Relaxed point defects in Hf3C2N (P-3m1)

Each is one defect in a periodic cell, named by the atoms that it adds and removes. Nearby atoms may have rearranged, and its site needn't be the most stable one. Unless it was free, the lattice is the bulk crystal's, which may come from another functional.

One interstitial N atom (C24Hf36N13), relaxed in r2SCAN with the lattice free:
73
Lattice="-3.2751 -5.6725 7.981 -6.5501 0 -7.981 3.2751 -5.6726 -7.981" pbc="T T T"
N -3.272 -5.91 -12.053
N -3.273 -3.809 -10.719
Hf -3.275 -7.596 -10.619
Hf -5.034 -4.826 -10.603
Hf -1.512 -4.825 -10.603
C -4.922 -6.663 -9.34
C -1.621 -6.658 -9.346
C -3.273 -3.809 -9.283
Hf -4.916 -8.54 -7.959
Hf -3.275 -5.723 -7.97
Hf 0.022 -5.708 -7.96
Hf -1.615 -2.853 -7.97
Hf -4.931 -2.85 -7.97
Hf -6.549 -0.02 -7.959
C -4.926 -10.417 -6.572
C -6.55 -7.608 -6.572
C -3.261 -7.583 -6.621
C 0.001 -7.594 -6.607
C -4.909 -4.752 -6.618
C -1.638 -4.753 -6.618
C 1.655 -4.747 -6.572
C -6.548 -1.933 -6.621
C -3.273 -1.921 -6.618
Hf -4.889 -6.653 -5.351
Hf -1.617 -6.64 -5.359
Hf -6.554 -3.827 -5.359
Hf -3.273 -3.809 -5.359
Hf -0.003 -3.786 -5.351
Hf -4.929 -0.988 -5.351
Hf -3.265 -9.458 -5.35
Hf 1.655 -6.665 -5.35
Hf -6.549 -9.481 -5.239
N -4.729 -8.429 -4.072
N -1.618 -8.527 -3.986
N -6.549 -5.679 -3.975
N -3.258 -5.682 -3.988
N -0.016 -5.711 -3.975
N -8.187 -2.883 -3.986
N -4.904 -2.886 -3.988
N -1.659 -2.858 -3.988
N -3.255 -0.037 -3.975
Hf -1.607 -10.431 -2.61
Hf -3.268 -7.589 -2.638
Hf -0.017 -7.613 -2.61
Hf -6.549 -7.448 -2.622
Hf -1.662 -4.759 -2.618
Hf -8.196 -4.727 -2.61
Hf -4.903 -4.729 -2.618
Hf -3.256 -1.938 -2.618
Hf -0.002 -1.914 -2.638
C -3.252 -9.482 -1.359
C -8.196 -6.626 -1.359
C -4.907 -6.626 -1.365
C -1.633 -6.646 -1.357
C -6.552 -3.811 -1.357
C -3.273 -3.809 -1.362
C -0.017 -3.815 -1.365
C -1.636 -0.969 -1.357
C 0.002 -9.481 -1.349
Hf -1.63 -8.539 0.022
Hf -6.551 -5.678 0.021
Hf -3.272 -5.7 0.002
Hf -0.016 -5.713 0.021
Hf -4.912 -2.864 0.002
Hf -1.636 -2.862 0.002
C -3.287 -7.583 1.36
C -4.908 -4.753 1.374
C -1.638 -4.752 1.374
Hf -4.924 -6.631 2.622
Hf -1.661 -6.649 2.631
Hf -3.273 -3.809 2.626
N -1.819 -8.432 3.909
N -3.29 -5.688 3.995
